Relaxed surfaces of CaNiBN (P4/nmm)

Miller indices refer to the conventional cell with roughly a = 3.5 Å, c = 7.6 Å. A slab's termination, or an adsorbate's site, needn't be the most stable one. Unless it was free, the lattice is the bulk crystal's, which may come from another functional.

A (111) slab (10 B, 10 Ca, 10 N and 10 Ni atoms), relaxed in r2SCAN:
40
Lattice="4.957 0 0 2.4785 7.9834 0 0 0 26.0805" pbc="T T F"
B 4.957 0.726 7.749
Ca 2.479 2.076 7.899
N 4.957 2.062 7.867
Ni 3.713 7.262 8.443
Ni 6.201 7.262 8.443
Ca 4.957 4.392 8.6
N 2.479 4.399 8.658
B 2.479 5.704 9.074
B 2.479 0.04 9.817
N 2.479 1.334 10.322
Ca 4.957 1.332 10.347
Ni 3.722 6.435 10.702
Ni 6.192 6.435 10.702
Ca 2.479 3.627 11.037
N 4.957 3.655 11.016
B 4.957 4.964 11.476
B 2.479 7.159 12.227
Ca 2.479 0.53 12.666
N 4.957 0.492 12.661
Ni 3.724 5.675 13.04
Ni 6.19 5.675 13.04
Ca 4.957 2.836 13.415
N 2.479 2.875 13.419
B 2.479 4.191 13.853
B 4.957 6.386 14.604
Ca 2.479 7.723 15.043
N 4.957 7.695 15.064
Ni 3.722 4.915 15.379
Ni 6.192 4.915 15.379
Ca 2.479 2.035 15.734
N 4.957 2.033 15.758
B 4.957 3.327 16.263
B 2.479 5.646 17.006
N 2.479 6.951 17.422
Ca 4.957 6.958 17.481
Ni 3.713 4.088 17.638
Ni 6.201 4.088 17.638
N 2.479 1.305 18.214
Ca 4.957 1.29 18.182
B 2.479 2.64 18.332

A (001) slab (4 B, 4 Ca, 4 N and 4 Ni atoms), relaxed in r2SCAN:
16
Lattice="3.5051 0 0 0 3.5051 0 0 0 27.7936" pbc="T T F"
Ca 2.629 2.629 7.516
N 0.876 0.876 7.55
B 0.876 0.876 8.936
Ni 2.629 0.876 10.097
Ni 0.876 2.629 10.097
B 2.629 2.629 11.266
Ca 0.876 0.876 12.692
N 2.629 2.629 12.652
N 0.876 0.876 15.142
Ca 2.629 2.629 15.102
B 0.876 0.876 16.528
Ni 2.629 0.876 17.696
Ni 0.876 2.629 17.696
B 2.629 2.629 18.857
N 2.629 2.629 20.244
Ca 0.876 0.876 20.277

A (110) slab (20 B, 20 Ca, 20 N and 20 Ni atoms), relaxed in r2SCAN:
80
Lattice="4.957 0 0 0 15.1779 0 0 0 27.4126" pbc="T T F"
Ni 1.239 0 7.695
Ni 3.718 0 7.695
B 2.479 1.342 8.552
Ca 0 2.642 8.634
Ca 2.479 12.536 8.634
B 0 13.836 8.552
N 2.479 2.697 8.707
N 0 5.129 8.651
Ca 2.479 5.098 8.697
N 2.479 10.049 8.651
Ca 0 10.08 8.697
N 0 12.48 8.707
B 0 6.425 8.987
B 2.479 8.753 8.987
Ni 1.239 0 10
Ni 3.718 0 10
Ni 1.239 7.589 10.056
Ni 3.718 7.589 10.056
B 0 1.175 11.141
B 2.479 14.003 11.141
N 0 2.567 11.171
Ca 2.479 2.571 11.172
N 2.479 5.026 11.203
N 0 10.152 11.203
Ca 0 12.607 11.172
N 2.479 12.611 11.171
Ca 0 4.961 11.259
B 2.479 6.403 11.275
B 0 8.774 11.275
Ca 2.479 10.217 11.259
Ni 1.239 0 12.438
Ni 3.718 0 12.438
Ni 1.239 7.589 12.516
Ni 3.718 7.589 12.516
B 2.479 1.167 13.66
Ca 0 2.582 13.68
N 2.479 2.554 13.691
N 0 5.035 13.722
Ca 2.479 5.007 13.732
N 2.479 10.143 13.722
Ca 0 10.171 13.732
N 0 12.624 13.691
Ca 2.479 12.596 13.68
B 0 14.011 13.66
B 0 6.422 13.753
B 2.479 8.756 13.753
Ni 1.239 0 14.897
Ni 3.718 0 14.897
Ni 1.239 7.589 14.975
Ni 3.718 7.589 14.975
B 0 1.185 16.138
B 2.479 13.992 16.138
N 0 2.563 16.21
Ca 2.479 2.628 16.153
Ca 0 5.018 16.24
N 2.479 5.022 16.242
N 0 10.155 16.242
Ca 2.479 10.159 16.24
Ca 0 12.55 16.153
N 2.479 12.615 16.21
B 2.479 6.414 16.271
B 0 8.764 16.271
Ni 1.239 0 17.357
Ni 3.718 0 17.357
Ni 1.239 7.589 17.412
Ni 3.718 7.589 17.412
B 2.479 1.164 18.426
B 0 14.014 18.426
Ca 0 2.491 18.715
N 0 4.891 18.705
N 2.479 10.286 18.705
Ca 2.479 12.687 18.715
N 2.479 2.46 18.762
Ca 2.479 4.947 18.779
Ca 0 10.231 18.779
N 0 12.717 18.762
B 0 6.247 18.861
B 2.479 8.931 18.861
Ni 1.239 7.589 19.718
Ni 3.718 7.589 19.718

A (211) slab (14 B, 14 Ca, 14 N and 14 Ni atoms), relaxed in r2SCAN:
56
Lattice="7.8377 0 0 -3.1351 7.7491 0 0 0 26.0646" pbc="T T F"
B 4.365 6.737 7.721
N 4.492 5.426 7.761
Ca 4.482 3.088 8.213
Ni 5.98 0.274 8.287
Ca -1.085 5.623 8.52
Ni 0.413 0.488 8.912
N -1.156 3.216 9.028
B 1.213 7.151 9.196
B 6.711 1.867 9.324
N 1.149 5.803 9.355
Ni 2.782 0.659 9.674
Ca 1.145 3.399 9.791
Ca 3.526 5.884 10.077
Ni 5.112 0.886 10.393
N 3.521 3.5 10.448
B -1.936 7.427 10.553
B 3.538 2.164 10.838
N -1.948 6.08 10.89
Ni -0.375 1.041 11.15
Ca 5.882 3.717 11.343
Ca 0.385 6.238 11.666
Ni 1.962 1.193 11.9
B 5.894 0.045 12.135
N 0.406 3.842 12.097
B 0.396 2.487 12.397
N 2.755 6.436 12.403
Ni 4.304 1.359 12.634
Ca 2.745 4.037 12.881
Ca 5.093 6.566 13.183
Ni 6.669 1.495 13.431
B 2.739 0.367 13.667
N 5.083 4.167 13.662
B 5.079 2.808 13.93
N -0.406 6.761 13.968
Ni 1.173 1.661 14.165
Ca -0.385 4.365 14.399
Ca 1.956 6.886 14.722
Ni 3.51 1.813 14.915
B 7.435 0.69 15.227
N 1.948 4.523 15.174
B 1.936 3.176 15.512
N 4.316 7.103 15.616
Ni 5.86 1.968 15.671
Ca 4.312 4.719 15.987
Ca -1.145 7.204 16.274
Ni 0.353 2.194 16.39
B 4.261 0.987 16.741
N -1.149 4.8 16.71
B -1.213 3.452 16.868
N 1.156 7.387 17.037
Ni 2.722 2.366 17.153
Ca 1.085 4.98 17.545
Ni 4.993 2.58 17.777
Ca 3.356 7.515 17.852
B 3.473 3.866 18.344
N 3.345 5.177 18.304

A (110) slab (10 B, 10 Ca, 10 N and 10 Ni atoms), relaxed in r2SCAN with the first 16 atoms held:
40
Lattice="4.957 0 0 0 7.5889 0 0 0 26.1733" pbc="T T F"
B 0 1.159 11.228
N 0 2.547 11.228
Ca 2.479 2.592 11.228
Ca 0 4.997 11.228
N 2.479 5.042 11.228
B 2.479 6.43 11.228
Ni 1.239 0 12.467
Ni 3.718 0 12.467
B 2.479 1.159 13.706
N 2.479 2.547 13.706
Ca 0 2.592 13.706
N 0 5.042 13.706
Ca 2.479 4.997 13.706
B 0 6.43 13.706
Ni 1.239 0 14.946
Ni 3.718 0 14.946
Ni 1.239 0 7.721
Ni 3.718 0 7.721
B 2.479 1.274 8.655
Ca 0 2.585 8.696
Ca 2.479 5.004 8.696
B 0 6.315 8.655
N 2.479 2.629 8.772
N 0 4.96 8.772
Ni 1.239 0 10.042
Ni 3.718 0 10.042
B 0 1.194 16.221
N 0 2.579 16.227
Ca 2.479 2.61 16.16
Ca 0 4.979 16.16
N 2.479 5.01 16.227
B 2.479 6.395 16.221
Ni 1.239 0 17.43
Ni 3.718 0 17.43
B 2.479 1.235 18.452
B 0 6.354 18.452
Ca 0 2.556 18.723
Ca 2.479 5.033 18.723
N 2.479 2.542 18.768
N 0 5.047 18.768

A (212) slab (16 B, 16 Ca, 16 N and 16 Ni atoms), relaxed in r2SCAN:
64
Lattice="7.8377 0 0 1.5675 8.211 0 0 0 26.8039" pbc="T T F"
Ca 8.427 7.097 7.56
B 1.118 0.556 7.925
Ni 7.535 1.917 8.179
N 2.809 7.447 8.164
N 8.387 4.944 8.422
Ni 1.977 2.198 8.81
B 8.286 3.692 8.91
Ca 5.051 7.756 9.01
B 5.944 1.129 9.139
Ca 2.841 5.159 9.101
Ni 4.367 2.477 9.515
N 7.419 8.022 9.545
N 5.068 5.508 9.92
Ni 6.676 2.868 10.17
B 5.116 4.218 10.384
Ca 0.397 0.135 10.462
Ca 7.429 5.776 10.539
B 2.786 1.703 10.556
Ni 1.175 3.158 10.887
N 2.744 0.441 11.154
N 1.967 6.079 11.308
Ni 3.52 3.431 11.596
Ca 5.091 0.743 11.85
B 1.962 4.804 11.851
B 7.441 2.364 12.022
Ca 4.307 6.411 12.072
Ni 5.875 3.74 12.318
N 7.444 1.081 12.553
N 6.671 6.687 12.781
Ni 8.232 4.042 13.047
Ca 1.964 1.364 13.307
B 6.663 5.41 13.318
B 4.31 2.969 13.486
Ca 9.009 7.015 13.497
Ni 2.741 4.337 13.757
N 4.302 1.692 14.023
N 3.529 7.298 14.251
Ni 5.098 4.639 14.486
Ca 6.665 1.969 14.732
B 3.532 6.015 14.782
B 1.174 3.575 14.953
Ca 5.882 7.636 14.954
Ni 7.453 4.948 15.208
N 1.168 2.3 15.496
N 8.228 7.938 15.65
Ni 1.96 5.221 15.917
B 8.187 6.676 16.248
Ca 1.17 0.033 16.342
Ca 3.544 2.603 16.264
B 5.857 4.161 16.42
Ni 4.297 5.511 16.634
N 5.905 2.872 16.884
N 3.554 0.357 17.259
Ni 6.606 5.903 17.289
Ca 8.132 3.22 17.703
B 5.029 7.251 17.665
Ca 5.921 0.623 17.794
B 2.687 4.688 17.894
Ni 8.995 6.182 17.994
N 2.586 3.435 18.382
N 0.326 0.933 18.64
Ni 3.438 6.462 18.625
B 2.017 7.823 18.879
Ca 2.546 1.282 19.244

A (321) slab (22 B, 22 Ca, 22 N and 22 Ni atoms), relaxed in r2SCAN:
88
Lattice="9.0644 0 0 2.2874 10.6672 0 0 0 25.4504" pbc="T T F"
Ca 9.193 9.979 7.507
N 7.22 8.67 7.776
N 10.594 8.094 7.9
Ni 7.118 3.954 8.009
B 2.586 8.919 8.02
B 6.046 8.169 8.129
Ca 8.529 6.724 8.233
Ni 8.492 2.048 8.338
Ca 2.915 6.123 8.395
Ni 0.624 0.048 8.743
N 9.973 4.827 8.765
B 8.867 4.032 8.855
N 4.24 4.128 8.9
B 5.432 4.771 8.862
Ni 4.363 8.763 9.081
Ca 2.218 2.798 9.17
Ca 5.513 2.065 9.469
Ni 5.702 6.742 9.562
B 8.022 0.71 9.681
N 3.47 0.805 9.775
N 6.826 0.025 9.867
B 2.322 0.077 9.915
Ni 7.034 4.759 10.163
Ca 7.126 9.447 10.195
Ca 10.518 8.68 10.433
Ni 8.39 2.746 10.58
N 8.499 7.384 10.677
B 4.052 7.463 10.666
N 2.895 6.706 10.817
B 7.343 6.65 10.895
Ni 0.653 0.747 11.063
Ca 9.904 5.399 11.165
Ca 4.194 4.677 11.374
Ni 4.313 9.38 11.516
N 2.153 3.367 11.649
B 6.726 3.394 11.679
B 0.982 2.644 11.826
N 5.557 2.661 11.85
Ni 5.68 7.348 11.992
Ca 3.501 1.373 12.174
Ca 6.895 0.638 12.326
Ni 7.031 5.336 12.508
N 7.128 9.998 12.641
B 2.667 10.06 12.63
B 5.974 9.251 12.821
N 10.577 9.313 12.809
Ni 8.387 3.307 12.942
Ca 8.523 8.005 13.124
Ca 2.853 7.27 13.276
Ni 0.673 1.295 13.458
B 5.372 5.999 13.625
N 9.861 5.983 13.601
B 8.692 5.249 13.771
N 4.201 5.277 13.801
Ni 4.328 9.931 13.935
Ca 2.16 3.966 14.077
Ca 5.514 3.245 14.285
Ni 5.701 7.897 14.388
N 3.459 1.938 14.633
B 8.075 1.994 14.555
B 2.302 1.18 14.784
N 6.919 1.26 14.773
Ni 7.028 5.898 14.871
Ca 7.188 10.631 15.018
Ni 8.384 3.885 15.288
Ca 10.579 9.864 15.255
B 4.032 8.566 15.536
N 8.592 8.619 15.583
N 2.884 7.838 15.676
B 7.396 7.934 15.769
Ni 0.652 1.902 15.889
Ca 9.905 6.578 15.981
Ca 4.136 5.845 16.28
Ni 4.278 10.547 16.37
B 0.922 3.873 16.588
N 2.114 4.515 16.55
B 6.551 4.612 16.596
N 5.445 3.817 16.685
Ni 5.73 8.596 16.708
Ca 3.439 2.52 17.055
Ni 6.926 6.596 17.112
Ca 6.889 1.92 17.218
B 0.308 0.474 17.321
Ni 8.3 4.69 17.441
B 6.055 10.392 17.43
N 4.824 0.549 17.551
N 10.485 10.641 17.674
Ca 8.513 9.332 17.943

A (311) slab (20 B, 20 Ca, 20 N and 20 Ni atoms), relaxed in r2SCAN:
80
Lattice="8.3593 0 0 -3.9501 10.1695 0 0 0 26.7496" pbc="T T F"
N -1.876 8.889 7.703
B -3.133 9.284 7.74
Ca 0.289 7.957 8.02
Ni 3.467 8.237 8.146
B 3.763 6.303 8.742
Ca 2.74 0.742 8.78
N 4.964 5.732 8.866
Ni 8.059 0.149 9.089
N 0.998 9.87 9.141
Ca -1.243 4.796 9.15
Ni 2.001 5.268 9.184
B 2.266 9.359 9.354
B 2.167 3.296 9.848
N 3.396 2.72 9.931
Ca -2.642 7.824 9.894
N -0.445 6.845 10.097
Ni 2.597 7.367 10.138
Ca 5.622 1.742 10.245
Ni 0.426 2.256 10.184
B 0.815 6.317 10.417
B 0.751 0.311 10.769
Ca 4.21 4.803 10.986
N -1.953 9.925 11.032
Ni 1.093 4.372 11.212
Ni 3.305 9.45 11.228
N 6.417 3.856 11.253
Ca 0.241 8.96 11.341
B -0.685 3.323 11.531
B 3.644 7.492 11.929
Ca 2.725 1.825 12.134
N 4.902 6.943 12.12
Ni -0.369 1.366 12.294
Ni 1.829 6.46 12.279
N 4.953 0.885 12.43
Ca -1.243 5.982 12.434
B 6.208 0.328 12.652
B 2.168 4.51 13.009
N 3.423 3.961 13.21
Ca -2.705 9.027 13.208
Ni 0.355 3.468 13.343
Ni 2.584 8.547 13.407
Ca 5.645 2.988 13.541
N -0.483 8.054 13.54
B 0.772 7.505 13.741
B 0.682 1.517 14.098
N 1.937 0.96 14.319
Ca 4.182 6.033 14.316
Ni 7.258 0.48 14.456
Ni 1.111 5.554 14.47
Ca 4.165 0.02 14.616
N -1.963 5.071 14.63
B -0.705 4.523 14.82
B 3.625 8.692 15.219
Ca 2.699 3.055 15.409
Ni -0.366 2.565 15.522
Ni 1.847 7.643 15.538
N 4.881 8.159 15.497
N 4.892 2.09 15.717
Ca -1.271 7.212 15.763
B 6.139 1.535 15.98
B 2.125 5.698 16.333
Ca 1.267 0.103 16.505
Ni 0.343 4.648 16.611
Ni 2.513 9.759 16.565
N 3.384 5.17 16.652
N -0.456 9.295 16.818
Ca 5.582 4.19 16.855
B 0.773 8.719 16.902
B 0.673 2.656 17.396
N 1.942 2.145 17.609
Ni 0.938 6.747 17.566
Ca 4.183 7.219 17.599
Ni 7.189 1.697 17.66
N -2.024 6.283 17.884
Ca 4.149 1.104 17.969
B -0.824 5.712 18.008
Ni -0.528 3.778 18.604
Ca 2.651 4.058 18.73
B 6.073 2.731 19.01
N 4.815 3.126 19.047

A (312) slab (20 B, 20 Ca, 20 N and 20 Ni atoms), relaxed in r2SCAN:
80
Lattice="9.0644 0 0 3.6428 9.6678 0 0 0 26.0736" pbc="T T F"
B 7.989 0.067 7.739
Ca 4.208 4.033 7.941
N 10.575 8.956 7.892
Ni 8.349 2.088 7.955
Ca 8.584 7.812 8.544
N 2.234 3.011 8.582
B 6.737 3.075 8.713
Ni 0.614 0.365 8.881
B 1.053 2.442 8.932
N 5.536 2.502 9.002
Ni 7.04 5.09 9.034
Ca 2.835 7.342 9.013
Ca 3.489 1.312 9.666
B 5.419 6.178 9.676
N 9.857 6.212 9.675
N 4.211 5.517 9.834
Ni 8.451 3.405 9.909
Ni 5.635 8.219 9.932
Ca 6.858 0.674 10.026
B 8.744 5.506 10.063
Ca 2.138 4.386 10.624
N 8.461 9.166 10.604
B 3.997 9.217 10.679
Ni 7.023 6.484 10.942
Ni 0.71 1.645 10.956
Ca 5.536 3.74 11.14
B 7.32 8.533 11.085
N 11.906 8.577 11.135
N 3.496 2.595 11.775
B 8.095 2.615 11.778
Ca 9.875 7.451 11.789
Ni 8.394 4.708 11.978
Ni 5.685 9.536 11.991
B 2.333 1.951 12.172
N 6.929 1.966 12.156
Ca 4.186 6.799 12.174
Ca 4.87 0.821 12.84
N 2.154 5.635 12.835
B 6.722 5.682 12.855
Ni 7.03 7.758 13.016
Ni 9.744 2.919 13.058
Ca 8.261 0.189 13.234
N 5.555 5.042 13.239
B 10.051 4.995 13.219
Ca 3.523 3.879 13.9
B 5.377 8.727 13.902
N 9.844 8.712 13.918
Ni 2.024 1.141 14.083
Ni 8.379 5.969 14.095
Ca 6.899 3.227 14.284
N 4.213 8.082 14.298
B 8.678 8.062 14.296
N 4.868 2.1 14.939
Ca 11.238 6.938 14.933
B 9.454 2.144 14.988
Ni 9.75 4.193 15.132
Ni 6.999 9.032 15.118
B 3.712 1.46 15.394
Ca 5.571 6.292 15.449
N 8.313 1.512 15.47
Ca 6.272 0.335 16.047
B 8.03 5.171 16.011
Ni 2.074 2.458 16.141
N 3.498 5.16 16.24
Ni 8.323 7.272 16.164
B 2.29 4.499 16.398
N 6.917 4.466 16.398
Ca 4.22 9.365 16.407
Ni 9.733 5.587 17.039
Ca 4.874 3.335 17.06
B 6.656 8.235 17.142
N 11.237 8.175 17.071
Ni 3.453 0.645 17.193
B 10.037 7.602 17.36
Ca 8.19 2.866 17.529
N 5.475 7.667 17.492
Ca 3.501 6.645 18.133
Ni 8.424 8.589 18.119
N 6.199 1.721 18.182
B 5.141 0.943 18.334

A (311) slab (20 B, 20 Ca, 20 N and 20 Ni atoms), relaxed in r2SCAN:
80
Lattice="8.3593 0 0 -3.9501 10.1695 0 0 0 25.6529" pbc="T T F"
Ca 4.251 3.751 7.741
N -1.889 8.838 7.698
B -3.165 9.166 7.693
Ca 0.28 7.896 8.02
N 6.403 2.781 8.064
Ni 1.017 3.263 8.144
Ni 3.452 8.241 8.187
B -0.771 2.225 8.325
Ca 2.706 0.659 8.811
N 4.877 5.701 8.83
B 3.636 6.263 8.778
Ni 8.027 0.262 8.937
Ni 1.898 5.286 9.052
Ca -1.264 4.783 9.182
N 0.969 9.813 9.162
B 2.232 9.31 9.375
B 2.225 3.332 9.653
N 3.479 2.74 9.844
Ca -2.673 7.792 9.888
Ni 0.348 2.26 10.148
N -0.459 6.869 10.15
Ca 5.645 1.762 10.191
Ni 2.555 7.341 10.173
B 0.783 6.314 10.446
B 0.694 0.318 10.782
Ca 4.196 4.808 11.048
N -1.995 9.939 10.978
Ni 1.106 4.359 11.198
Ni 3.314 9.462 11.17
Ca 0.214 8.971 11.343
N 6.409 3.882 11.365
B -0.693 3.333 11.566
B 3.647 7.484 11.919
Ca 2.717 1.853 12.088
N 4.908 6.946 12.107
Ni -0.367 1.368 12.289
Ni 1.82 6.447 12.3
N 4.943 0.886 12.436
Ca -1.241 5.972 12.462
B 6.198 0.341 12.645
B 2.162 4.491 13.008
N 3.416 3.946 13.217
Ca -2.709 9.03 13.191
Ni 0.367 3.464 13.364
Ni 2.589 8.555 13.353
N -0.499 8.056 13.546
Ca 5.643 2.979 13.565
B 0.762 7.518 13.733
B 0.693 1.499 14.087
N 1.951 0.951 14.288
Ca 4.195 6.031 14.31
Ni 7.253 0.474 14.455
Ni 1.095 5.54 14.483
Ca 4.163 0.024 14.605
N -1.955 5.063 14.674
B -0.694 4.514 14.871
B 3.627 8.688 15.206
Ni -0.348 2.572 15.505
Ca 2.714 3.07 15.461
Ni 1.854 7.661 15.479
N 4.868 8.133 15.503
N 4.881 2.092 15.809
Ca -1.277 7.21 15.765
B 6.135 1.5 15.999
B 2.177 5.692 16.278
Ca 1.264 0.049 16.471
N 3.44 5.189 16.491
Ni 2.511 9.716 16.601
Ni 0.332 4.57 16.716
Ca 5.654 4.174 16.842
N -0.468 9.301 16.823
B 0.773 8.739 16.875
B 0.771 2.608 17.328
Ni 7.342 1.57 17.509
Ni 0.957 6.761 17.466
N 1.957 2.052 17.588
Ca 4.129 7.106 17.633
Ca 4.108 1.082 17.912
B -0.785 5.836 17.96
N -2.061 6.164 17.955
